Relaxed structures from a DFT study of these cases:
- Al on In's site with added H near the interface of amorphous Al2O3 on amorphous In3GaZn2O8
- Al on In's site near the interface of amorphous Al2O3 on amorphous In3GaZn2O8

They can include metastable forms and reference structures, such as a clean host or a free molecule. Learned potentials proposed many of the starting structures, and made any amorphous part.

A periodic cell (Al53Ga10HIn29O158Zn20, charge +1), relaxed in r2SCAN:
271
Lattice="11 0 0 0 11 0 0 0 26.1985" pbc="T T T"
O 0.301 10.061 0.218
O 7.511 9.459 0.265
In 8.212 3.524 0.363
O 5.415 7.123 0.383
In 2.527 3.727 0.622
Zn 3.569 0.33 0.728
Zn 6.878 0.234 0.754
O 9.153 5.204 0.979
Ga 5.685 5.281 0.971
O 5.996 3.242 1.099
In 3.409 7.447 1.11
In 9.38 9.105 1.082
O 1.274 7.729 1.151
O 3.821 5.207 1.403
In 0.048 6.016 1.407
Zn 0.039 2.387 1.622
O 9.167 2.248 1.672
O 3.254 9.673 1.726
O 3.287 2.022 1.893
Zn 1.317 9.721 1.963
O 1.012 3.962 2.266
O 5.848 0.126 2.407
O 9.451 7.479 2.407
O 0.866 0.781 2.583
O 8.869 10.506 2.591
In 5.346 2.139 2.739
O 6.482 5.716 2.675
Zn 8.424 5.726 2.708
O 3.933 7.27 3.153
Zn 4.127 5.183 3.404
Ga 10.33 0.077 3.549
Ga 2.35 1.539 3.477
Zn 8.877 2.738 3.499
O 0.579 6.503 3.614
In 4.268 9.467 3.559
O 0.261 9.431 3.664
O 7.162 1.98 3.909
O 9.424 4.519 4.007
Ga 10.21 7.728 4.115
In 7.274 10.718 4.13
O 4.717 3.513 4.172
O 6.143 8.95 4.206
O 3.551 0.365 4.294
In 0.645 4.431 4.317
Zn 2.315 7.112 4.301
O 10.037 1.526 4.596
In 6.412 6.91 4.552
O 2.669 5.274 4.827
O 1.779 2.569 4.904
O 8.541 7.148 5.008
O 2.935 8.713 5.233
Zn 1.175 9.494 5.433
In 6.318 2.893 5.593
O 6.853 5.009 5.648
O 8.873 10.194 5.568
O 10.847 8.091 5.916
Zn 4.36 0.492 6.046
O 6.394 0.515 5.995
In 8.958 5.016 6.066
In 3.147 3.871 6.201
O 5.157 6.921 6.247
O 0.103 4.878 6.305
In 9.162 1.085 6.472
Zn 1.181 1.582 6.551
O 4.542 2.369 6.619
O 8.106 2.987 6.76
In 8.896 8.424 6.818
O 1.136 10.655 6.933
Zn 0.381 6.58 7.107
In 3.88 8.235 7.112
Zn 5.88 5.481 7.3
O 10.601 2.11 7.467
O 4.377 10.269 7.61
O 9.339 6.453 7.687
O 2.15 2.82 7.772
O 1.771 7.77 7.915
O 7.203 8.767 7.963
In 6.482 10.779 8.012
O 4.205 4.688 8.071
Ga 0.908 9.475 8.308
O 8.392 0.595 8.401
In 4.04 2.521 8.71
In 7.787 2.817 8.85
O 6.841 4.908 8.946
O 10.172 9.186 8.949
O 5.986 1.697 8.996
In 0.398 3.051 9.094
O 4.452 7.941 9.177
Zn 8.662 5.697 9.338
O 9.454 3.922 9.733
In 6.615 8.046 9.814
In 4.015 10.017 9.841
O 3.385 0.989 9.946
Zn 2.233 7.511 9.864
O 1.866 9.627 9.895
In 4.795 5.275 10.024
In 9.339 0.124 10.182
O 10.98 1.326 10.297
O 6.152 10.052 10.331
O 1.792 3.851 10.42
Zn 1.637 0.499 10.639
O 8.506 7.22 10.635
Ga 10.138 8.139 10.569
O 0.483 6.93 10.681
O 4.622 3.296 10.757
O 8 1.75 10.888
Zn 5.958 1.724 11.006
O 3.188 6.326 11.058
O 6.008 6.529 11.207
Ga 2.98 2.953 11.603
O 9.821 9.65 11.652
In 9.125 3.185 11.799
In 1.356 5.382 11.895
O 3.855 9.446 11.962
O 2.243 1.408 12.299
In 4.51 7.399 12.382
Zn 5.787 10.142 12.432
Zn 7.726 6.541 12.467
O 10.882 3.74 12.556
O 5.581 0.982 12.737
O 7.927 4.601 12.756
O 2.845 4.21 12.93
O 6.246 8.444 13.124
O 10.265 0.935 13.341
Ga 10.425 10.011 13.414
Ga 1.006 1.571 13.606
In 2.619 9.495 13.638
O 0.643 8.611 13.698
O 0.635 5.819 13.87
O 3.334 7.502 13.998
O 5.642 3.649 14.21
Al 10.924 4.272 14.238
Ga 5.976 1.832 14.29
O 8.15 7.139 14.267
O 7.813 2.295 14.421
Al 7.449 4.086 14.396
Zn 3.853 4.316 14.48
O 1.443 10.992 14.524
O 0.902 2.915 14.818
Al 6.916 8.336 14.802
Al 0.678 7.235 14.874
O 9.35 10.026 14.909
H 7.577 10.412 14.951
O 6.626 10.224 15.073
O 9.457 4.476 15.203
In 9.332 1.184 15.36
O 7.131 5.286 15.685
O 3.119 9.387 15.716
Al 8.785 6.2 15.795
Al 3.587 7.616 15.844
O 3.986 5.756 15.897
O 10.22 7.338 15.856
O 5.621 7.627 15.901
O 5.326 1.496 16.022
O 1.875 6.901 16.114
O 3.011 3.526 16.299
Al 9.698 8.969 16.319
Al 1.856 10.512 16.272
Al 5.629 5.791 16.508
Al 1.27 2.677 16.615
O 7.993 8.392 16.569
Al 2.337 5.25 16.707
Al 6.273 0.173 16.808
O 10.458 2.154 16.812
O 8.054 0.412 16.881
O 2.054 1.131 16.862
O 0.279 9.739 16.895
Al 4.517 2.821 17.018
O 0.673 4.417 16.972
Al 9.818 3.859 17.184
O 5.595 4.16 17.406
O 8.924 5.418 17.524
Al 6.496 8.226 17.518
O 5.483 9.766 17.474
O 8.123 3.059 17.552
Al 7.3 4.579 17.937
O 3.811 7.713 17.861
O 6.52 6.411 17.995
O 2.555 10.235 18.185
Al 8.012 1.489 18.282
Al 4.038 9.367 18.366
O 4.043 2.016 18.475
O 2.521 5.354 18.468
Al 0.81 9.627 18.639
O 6.371 0.976 18.662
Al 2.465 1.109 18.731
O 1.405 2.636 18.715
O 10.191 3.602 19.075
Al 1.072 4.43 19.087
Al 2.732 6.979 19.066
O 1.335 8.038 19.223
O 10.12 9.144 19.236
O 6.795 8.495 19.266
O 9.253 1.012 19.431
Al 10.83 1.945 19.425
O 0.742 0.274 19.46
O 0.045 5.824 19.483
Al 7.187 6.78 19.695
O 7.508 4.736 19.77
Al 5.053 1.538 19.871
Al 9.414 5.089 19.877
Al 10.617 7.492 19.918
O 8.889 6.848 20.06
O 4.458 9.4 20.109
Al 9.382 10.404 20.206
O 3.284 0.846 20.433
Al 6.243 9.73 20.436
O 3.462 6.752 20.674
O 5.881 2.834 20.913
O 1.784 4.303 20.887
O 5.963 6.331 20.906
O 7.898 10.118 21.009
O 5.702 0.376 21.16
O 0.365 1.95 21.188
Al 6.201 4.582 21.212
Al 0.854 0.239 21.367
Al 3.622 10.349 21.423
O 1.894 9.814 21.475
O 9.8 4.653 21.581
O 0.051 7.477 21.649
Al 2.871 5.445 21.677
O 10.3 10.481 21.695
Al 4.864 7.456 21.763
O 6.121 8.757 22.029
Al 1.284 3.096 22.064
Al 6.508 1.665 22.206
O 4.294 4.546 22.254
Al 1.601 8.174 22.376
Al 0.03 5.781 22.486
O 3.499 8.441 22.593
O 8.145 2.303 22.655
Al 7.553 9.581 22.65
O 7.152 4.826 22.778
O 1.81 6.323 22.791
Al 8.805 4.113 22.947
O 2.658 2.385 22.98
O 3.964 10.952 23.174
O 0.571 4.055 23.316
O 0.926 0.418 23.376
Al 10.42 10.045 23.388
O 7.004 0.091 23.509
Al 4.076 3.304 23.46
O 8.956 8.92 23.476
O 5.519 2.277 23.626
O 5.044 6.727 23.563
O 9.726 5.881 23.738
Al 2.577 0.807 23.792
O 0.69 8.836 23.867
Al 6.458 5.809 24.091
Al 8.511 1.523 24.227
Al 4.052 8.06 24.215
Al 5.367 10.906 24.277
Al 9.179 7.382 24.4
O 9.787 0.335 24.571
O 9.309 3.349 24.592
O 7.454 7.14 24.775
O 5.31 9.198 24.819
Al 0.041 3.827 24.953
Al 0.489 0.587 25.349
O 3.948 3.364 25.25
O 2.744 8.009 25.347
O 6.405 4.643 25.435
O 2.315 0.522 25.477
Al 5.641 2.615 25.535
O 7.404 1.808 25.605
Al 0.939 8.404 25.618
O 5.143 0.793 25.814
O 10.19 7.752 25.794
Al 6.479 8.251 25.776
O 0.475 2.315 25.855
O 0.961 4.947 25.964

A periodic cell (Al53Ga10HIn29O158Zn20, charge +1), relaxed in r2SCAN:
271
Lattice="11 0 0 0 11 0 0 0 26.1985" pbc="T T T"
O 7.545 9.484 0.236
O 0.343 10.079 0.202
In 8.248 3.527 0.396
In 2.564 3.745 0.635
O 5.548 7.171 0.622
Zn 6.937 0.246 0.795
Zn 3.607 0.335 0.759
O 9.232 5.186 1.019
Ga 5.737 5.28 1.045
O 5.985 3.197 1.141
In 3.469 7.454 1.097
In 9.399 9.112 1.072
O 1.316 7.738 1.155
O 3.86 5.217 1.419
In 0.096 6.031 1.416
Zn 0.055 2.43 1.615
O 9.188 2.239 1.705
O 3.274 9.675 1.731
O 3.296 2.031 1.907
Zn 1.338 9.717 1.955
O 1.046 3.982 2.273
O 5.851 0.111 2.42
O 9.441 7.498 2.408
O 0.864 0.797 2.559
O 8.854 10.517 2.575
Zn 8.458 5.731 2.72
In 5.339 2.124 2.777
O 6.524 5.63 2.761
O 3.93 7.256 3.168
Zn 4.107 5.172 3.42
Ga 10.33 0.103 3.495
Ga 2.342 1.543 3.467
Zn 8.87 2.724 3.527
O 0.56 6.508 3.621
O 0.241 9.443 3.636
In 4.277 9.452 3.563
O 7.16 1.967 3.936
O 9.43 4.5 4.025
Ga 10.185 7.737 4.117
In 7.261 10.694 4.133
O 4.694 3.505 4.206
O 6.138 8.923 4.229
O 3.529 0.357 4.28
In 0.636 4.432 4.321
Zn 2.303 7.112 4.282
O 10.031 1.492 4.616
In 6.398 6.878 4.572
O 2.647 5.28 4.843
O 1.761 2.569 4.89
O 8.527 7.119 5.013
O 2.928 8.71 5.22
Zn 1.164 9.491 5.38
In 6.301 2.87 5.619
O 8.808 10.157 5.597
O 6.835 4.982 5.697
O 10.826 8.096 5.907
Zn 4.296 0.493 6.04
O 6.329 0.496 5.97
In 8.94 4.986 6.07
In 3.128 3.863 6.199
O 0.086 4.833 6.32
O 5.148 6.907 6.279
In 9.133 1.04 6.479
Zn 1.154 1.573 6.513
O 4.513 2.359 6.632
O 8.098 2.941 6.781
In 8.858 8.396 6.834
O 1.176 10.642 6.88
Zn 0.362 6.558 7.067
In 3.85 8.23 7.098
Zn 5.837 5.446 7.327
O 10.595 1.964 7.519
O 4.315 10.275 7.616
O 2.106 2.811 7.744
O 9.322 6.424 7.68
O 1.746 7.748 7.872
O 7.14 8.756 7.973
In 6.424 10.758 7.964
O 4.165 4.673 8.106
Ga 0.883 9.457 8.226
O 8.332 0.542 8.405
In 3.98 2.505 8.71
O 10.132 9.154 8.831
In 7.749 2.752 8.877
O 5.922 1.638 8.973
O 6.797 4.829 8.968
In 0.356 3 9.095
O 4.349 7.974 9.187
Zn 8.638 5.58 9.292
O 9.426 3.832 9.728
Zn 2.213 7.478 9.806
In 6.502 8.048 9.807
O 1.778 9.626 9.843
In 3.921 10.045 9.832
O 3.263 1.019 9.986
In 4.804 5.184 10.073
In 9.248 0.064 10.193
O 10.848 1.32 10.392
O 1.786 3.745 10.4
Ga 10.089 8.049 10.377
O 6.037 10.037 10.407
O 8.443 7.169 10.472
O 0.465 6.899 10.634
Zn 1.502 0.436 10.651
O 4.614 3.216 10.765
O 7.934 1.682 10.897
Zn 5.928 1.639 10.976
O 3.139 6.268 11.016
O 5.934 6.542 11.221
Ga 2.946 2.802 11.57
O 9.709 9.491 11.563
In 9.213 2.968 11.872
In 1.358 5.32 11.86
O 3.669 9.439 11.953
Zn 7.755 6.452 12.244
O 2.124 1.31 12.317
In 4.323 7.378 12.369
O 10.827 3.985 12.483
Zn 5.586 10.131 12.468
O 7.966 4.584 12.657
O 5.494 1.007 12.751
O 2.88 4.124 12.851
O 5.928 8.401 13.189
O 10.026 1.419 13.3
Ga 9.763 9 13.363
Ga 0.847 1.483 13.588
In 2.383 9.502 13.588
O 8.382 7.75 13.669
O 0.497 8.435 13.695
O 0.861 5.693 14.005
O 3.116 7.494 14.009
Ga 5.942 2.006 14.187
O 5.664 3.827 14.229
Al 10.936 4.248 14.213
Al 7.522 4.208 14.322
Zn 3.816 4.405 14.404
O 7.738 2.408 14.493
O 1.31 10.986 14.564
Al 6.902 8.287 14.662
O 0.912 2.89 14.773
Al 0.796 7.146 14.903
O 9.398 10.052 14.876
O 6.786 10.164 14.88
H 7.78 10.274 14.851
O 9.436 4.511 15.141
In 9.291 1.213 15.277
O 7.237 5.7 15.345
O 3.086 9.418 15.659
O 10.233 7.295 15.807
Al 3.577 7.654 15.828
O 5.327 1.475 15.908
O 4.027 5.794 15.861
O 5.633 7.686 15.863
Al 8.914 6.099 15.973
Al 1.842 10.542 16.246
O 3.045 3.534 16.261
O 1.893 6.916 16.251
Al 9.751 8.971 16.289
Al 6.278 0.047 16.406
Al 5.728 5.844 16.381
Al 1.265 2.671 16.545
O 8.043 8.308 16.46
Al 2.366 5.22 16.686
O 7.951 0.42 16.839
O 10.442 2.116 16.78
O 2.095 1.157 16.854
Al 4.574 2.828 16.915
O 0.291 9.741 16.907
O 0.67 4.375 16.993
O 5.74 4.168 17.182
Al 9.811 3.708 17.339
O 5.521 9.815 17.37
Al 6.542 8.242 17.458
O 8.878 5.266 17.553
O 8.071 2.95 17.785
O 3.859 7.767 17.823
O 6.562 6.416 17.949
Al 7.262 4.499 18.096
O 2.606 10.27 18.18
Al 4.096 9.414 18.327
Al 7.962 1.312 18.366
O 4.226 2.024 18.415
O 2.564 5.329 18.437
Al 0.836 9.66 18.643
Al 2.55 1.148 18.694
O 1.458 2.629 18.742
Al 2.7 6.997 18.927
O 6.483 0.649 19.103
O 10.228 3.567 19.147
Al 1.118 4.423 19.093
O 1.33 8.052 19.154
O 6.85 8.572 19.202
O 10.143 9.15 19.241
O 9.344 0.959 19.395
O 0.053 5.818 19.438
O 0.812 0.262 19.512
Al 10.904 1.913 19.489
Al 7.206 6.841 19.691
Al 5.085 1.589 19.944
O 7.49 4.798 19.852
Al 9.439 5.097 19.932
Al 10.661 7.498 19.901
O 8.92 6.864 20.026
O 4.535 9.401 20.109
Al 6.382 10.023 20.261
Al 9.477 10.406 20.252
O 3.352 0.933 20.38
O 3.417 6.831 20.529
O 5.915 2.879 20.944
O 1.834 4.352 20.886
O 5.916 6.441 20.861
O 7.966 10.256 21.047
O 0.454 1.953 21.231
O 5.574 0.411 21.342
Al 6.121 4.683 21.31
Al 4.809 7.812 21.287
Al 0.958 0.24 21.439
O 2.08 9.87 21.524
Al 3.795 10.537 21.458
O 9.829 4.68 21.611
Al 2.933 5.544 21.628
O 0.134 7.488 21.617
O 10.418 10.445 21.715
O 6.158 8.834 21.934
Al 1.363 3.138 22.08
O 4.351 4.616 22.189
Al 6.5 1.719 22.291
Al 1.688 8.201 22.378
Al 0.092 5.803 22.512
O 3.611 8.302 22.578
Al 7.542 9.614 22.637
O 8.163 2.322 22.677
O 7.168 4.887 22.817
O 1.869 6.343 22.787
O 2.754 2.451 22.992
Al 8.811 4.132 22.962
O 0.621 4.082 23.323
O 3.979 10.954 23.268
O 1.008 0.463 23.408
Al 10.436 10.031 23.413
O 7.003 0.111 23.544
Al 4.13 3.441 23.503
O 8.96 8.932 23.455
O 5.575 2.425 23.671
O 9.789 5.917 23.752
Al 2.643 0.891 23.862
O 0.732 8.846 23.853
O 4.969 6.439 24.085
Al 6.524 5.777 24.231
Al 4.107 7.91 24.209
Al 8.542 1.54 24.251
Al 5.395 10.809 24.338
Al 9.211 7.409 24.406
O 9.825 0.347 24.555
O 9.331 3.38 24.593
O 7.518 7.136 24.833
O 5.349 9.106 24.809
Al 0.062 3.862 24.958
O 3.992 3.404 25.289
O 2.782 8.045 25.345
Al 0.524 0.617 25.352
O 2.343 0.62 25.538
O 7.447 1.799 25.64
Al 5.671 2.598 25.577
O 6.575 4.62 25.573
Al 0.99 8.422 25.617
O 5.174 0.774 25.818
O 10.234 7.784 25.788
Al 6.512 8.224 25.825
O 0.456 2.343 25.854
O 1.005 4.964 25.967

A periodic cell (Al53Ga10HIn29O158Zn20, charge +1), relaxed in r2SCAN:
271
Lattice="11 0 0 0 11 0 0 0 26.1985" pbc="T T T"
O 7.542 9.476 0.243
O 0.338 10.07 0.202
In 8.246 3.517 0.395
In 2.559 3.739 0.644
O 5.545 7.16 0.625
Zn 6.938 0.241 0.8
Zn 3.603 0.333 0.764
O 9.227 5.179 1.014
Ga 5.734 5.269 1.051
In 3.468 7.449 1.101
In 9.401 9.113 1.072
O 5.979 3.191 1.152
O 1.318 7.733 1.156
O 3.856 5.211 1.425
In 0.092 6.026 1.408
Zn 0.053 2.403 1.622
O 9.184 2.228 1.702
O 3.277 9.671 1.734
O 3.3 2.025 1.914
Zn 1.34 9.719 1.954
O 1.044 3.959 2.27
O 5.86 0.105 2.428
O 9.454 7.489 2.395
O 0.868 0.779 2.574
O 8.863 10.514 2.575
Zn 8.461 5.727 2.718
In 5.337 2.116 2.791
O 6.526 5.627 2.765
O 3.945 7.256 3.168
Zn 4.121 5.176 3.424
Ga 10.327 0.084 3.526
Ga 2.348 1.529 3.472
Zn 8.875 2.725 3.52
O 0.579 6.494 3.606
O 0.252 9.431 3.635
In 4.291 9.454 3.558
O 7.166 1.967 3.941
O 9.441 4.498 4.018
Ga 10.211 7.725 4.096
In 7.272 10.694 4.135
O 4.707 3.512 4.22
O 6.15 8.924 4.239
O 3.567 0.368 4.28
In 0.649 4.42 4.314
Zn 2.318 7.108 4.281
O 10.049 1.511 4.609
In 6.408 6.881 4.572
O 2.655 5.276 4.842
O 1.779 2.562 4.891
O 8.549 7.114 4.994
O 2.939 8.715 5.207
Zn 1.176 9.49 5.382
O 8.875 10.169 5.547
In 6.322 2.874 5.626
O 6.854 4.991 5.699
O 10.857 8.078 5.887
Zn 4.335 0.489 6.047
O 6.375 0.491 5.992
In 8.961 4.992 6.06
In 3.157 3.853 6.184
O 0.104 4.825 6.314
O 5.13 6.895 6.26
In 9.143 1.051 6.465
Zn 1.174 1.569 6.512
O 4.539 2.356 6.638
O 8.121 2.957 6.784
In 8.903 8.4 6.786
O 1.211 10.639 6.885
Zn 0.392 6.551 7.054
In 3.872 8.25 7.085
Zn 5.843 5.452 7.317
O 10.616 1.953 7.52
O 4.322 10.277 7.615
O 2.131 2.808 7.74
O 9.364 6.431 7.668
O 1.772 7.754 7.858
O 7.159 8.711 7.859
In 6.442 10.741 7.997
O 4.19 4.676 8.111
Ga 0.943 9.471 8.246
O 8.357 0.537 8.383
In 3.998 2.519 8.719
O 10.185 9.168 8.835
In 7.771 2.749 8.873
O 5.947 1.668 8.967
O 6.825 4.878 8.972
In 0.386 2.99 9.091
O 4.366 7.966 9.193
Zn 8.691 5.577 9.267
O 9.446 3.822 9.718
In 6.543 8.023 9.694
Zn 2.256 7.445 9.759
O 1.851 9.618 9.867
In 3.998 10.057 9.873
O 3.311 1.025 10.015
In 4.87 5.18 10.076
In 9.278 0.052 10.161
O 6.123 10.043 10.199
O 10.876 1.309 10.385
O 1.825 3.718 10.398
Ga 10.146 8.054 10.368
O 8.494 7.176 10.456
O 0.512 6.892 10.622
Zn 1.538 0.439 10.655
O 4.645 3.23 10.763
O 7.952 1.651 10.886
Zn 5.949 1.587 10.963
O 3.174 6.25 10.989
O 5.986 6.606 11.225
O 9.774 9.5 11.547
Ga 2.995 2.783 11.59
In 1.388 5.298 11.837
In 9.238 2.929 11.856
O 3.761 9.52 12.065
Zn 7.885 6.393 12.198
O 2.123 1.308 12.327
In 4.331 7.411 12.282
O 10.839 3.989 12.438
H 6.77 8.411 12.53
O 7.976 4.558 12.608
O 5.344 1.196 12.75
O 2.897 4.129 12.851
O 6.023 8.444 13.14
Zn 5.323 10.347 13.092
O 10.014 1.42 13.293
Ga 9.783 9.046 13.35
Ga 0.833 1.454 13.591
O 8.343 7.849 13.601
In 2.334 9.442 13.612
O 0.491 8.374 13.699
O 0.864 5.682 14.006
O 3.256 7.501 13.983
Ga 5.891 2.121 14.21
O 5.675 3.945 14.225
Al 10.955 4.219 14.167
Al 7.543 4.233 14.29
Zn 3.814 4.483 14.402
O 7.703 2.434 14.461
O 1.299 10.961 14.565
O 0.937 2.883 14.742
Al 7.001 8.523 14.787
O 6.429 10.255 14.768
Al 0.707 7.107 14.938
O 9.474 10.041 14.863
O 9.437 4.501 15.035
In 9.168 1.128 15.232
O 7.282 5.701 15.354
O 3.061 9.402 15.661
O 10.148 7.286 15.834
Al 3.595 7.653 15.83
O 5.658 7.718 15.835
O 5.268 1.552 15.905
O 4.038 5.815 15.894
Al 8.955 5.973 15.964
O 1.881 6.908 16.215
Al 6.183 0.054 16.311
O 3.023 3.554 16.262
Al 9.728 9.007 16.29
Al 1.823 10.535 16.259
Al 5.763 5.873 16.358
O 7.976 8.521 16.443
Al 1.231 2.657 16.511
O 10.4 2.084 16.707
Al 2.349 5.217 16.689
O 7.85 0.416 16.803
O 2.075 1.158 16.856
Al 4.545 2.869 16.941
O 0.282 9.724 16.925
O 0.642 4.345 17.007
O 5.732 4.195 17.19
Al 9.784 3.608 17.398
O 5.48 9.853 17.39
O 8.882 5.186 17.542
Al 6.511 8.293 17.469
O 8.041 2.906 17.815
O 3.851 7.771 17.827
O 6.6 6.453 17.924
Al 7.252 4.467 18.1
O 2.583 10.269 18.183
Al 4.076 9.421 18.347
Al 7.916 1.255 18.354
O 4.207 2.046 18.436
O 2.54 5.327 18.438
Al 2.537 1.15 18.7
Al 0.822 9.643 18.66
O 1.427 2.605 18.77
Al 2.702 6.989 18.936
Al 1.105 4.401 19.096
O 6.46 0.633 19.15
O 10.2 3.523 19.181
O 1.321 8.03 19.155
O 6.835 8.585 19.214
O 10.132 9.124 19.253
O 9.326 0.915 19.369
O 0.03 5.787 19.437
O 0.791 0.237 19.54
Al 10.885 1.877 19.526
Al 7.196 6.846 19.677
O 7.475 4.788 19.847
Al 9.419 5.075 19.945
Al 10.651 7.472 19.903
Al 5.067 1.583 19.96
O 8.908 6.846 20.017
O 4.517 9.391 20.127
Al 6.366 10.028 20.28
Al 9.462 10.38 20.261
O 3.34 0.916 20.384
O 3.411 6.816 20.537
O 1.823 4.338 20.891
O 5.91 6.436 20.851
O 5.901 2.875 20.954
O 7.954 10.248 21.066
O 0.435 1.932 21.259
Al 6.11 4.679 21.312
Al 4.802 7.803 21.295
O 5.551 0.405 21.373
Al 0.943 0.218 21.462
O 2.068 9.853 21.537
Al 3.781 10.524 21.475
O 9.815 4.668 21.623
Al 2.922 5.531 21.635
O 0.126 7.465 21.618
O 10.402 10.425 21.729
O 6.146 8.825 21.95
Al 1.355 3.123 22.087
O 4.342 4.609 22.196
Al 6.486 1.716 22.298
Al 1.679 8.184 22.386
Al 0.083 5.786 22.523
O 3.602 8.287 22.584
O 8.15 2.31 22.682
Al 7.531 9.601 22.652
O 7.158 4.88 22.819
O 1.86 6.329 22.796
O 2.748 2.439 22.998
Al 8.797 4.114 22.97
O 0.614 4.07 23.329
O 3.965 10.936 23.287
O 1.001 0.446 23.422
Al 10.421 10.01 23.426
Al 4.122 3.434 23.511
O 8.948 8.913 23.467
O 7.002 0.102 23.563
O 5.566 2.418 23.68
O 9.785 5.902 23.764
Al 2.636 0.884 23.877
O 0.721 8.828 23.857
O 4.964 6.431 24.088
Al 6.517 5.765 24.237
Al 4.105 7.903 24.214
Al 8.521 1.514 24.253
Al 5.388 10.801 24.348
Al 9.206 7.391 24.419
O 9.812 0.331 24.561
O 9.321 3.367 24.596
O 7.513 7.12 24.845
O 5.349 9.097 24.816
Al 0.05 3.852 24.963
O 3.982 3.396 25.296
O 2.78 8.041 25.347
Al 0.513 0.609 25.354
O 2.333 0.622 25.552
O 7.438 1.789 25.648
Al 5.664 2.594 25.587
O 6.564 4.603 25.574
Al 0.989 8.412 25.621
O 5.168 0.768 25.826
O 10.233 7.773 25.794
Al 6.511 8.214 25.833
O 0.441 2.333 25.858
O 1 4.954 25.968
